Relaxed structures from a DFT study of gaseous AlCl2(OH); name: dichloro(hydroxo)aluminium

They can include metastable forms and fragments. An ion may have rearranged or come apart. Learned potentials proposed many of the starting structures.

The neutral form of AlCl2(OH) (1 Al, 2 Cl, 1 H and 1 O atoms, singlet), relaxed in ωB97X-D3(BJ):
5
pbc="F F F"
Al 0.18 0.079 -0.34
Cl -0.164 0.941 -2.189
Cl 2.045 -0.728 0.092
O -1.071 0.045 0.782
H -0.989 -0.337 1.656

The cation of AlCl2(OH) (1 Al, 2 Cl, 1 H and 1 O atoms, charge +1, doublet), relaxed in ωB97X-D3(BJ):
5
pbc="F F F"
Al 0.113 0.013 -0.123
Cl 0.686 0.652 -2.062
Cl 2.109 -0.697 -0.187
O -1.219 0.112 0.781
H -1.689 -0.081 1.591

The anion of AlCl2(OH) (1 Al, 2 Cl, 1 H and 1 O atoms, charge -1, doublet), relaxed in ωB97X-D3(BJ):
5
pbc="F F F"
Al -0.071 -0.477 -0.571
Cl -0.114 1.12 -2.091
Cl 1.981 -0.539 0.283
O -1.125 -0.054 0.767
H -0.671 -0.05 1.612
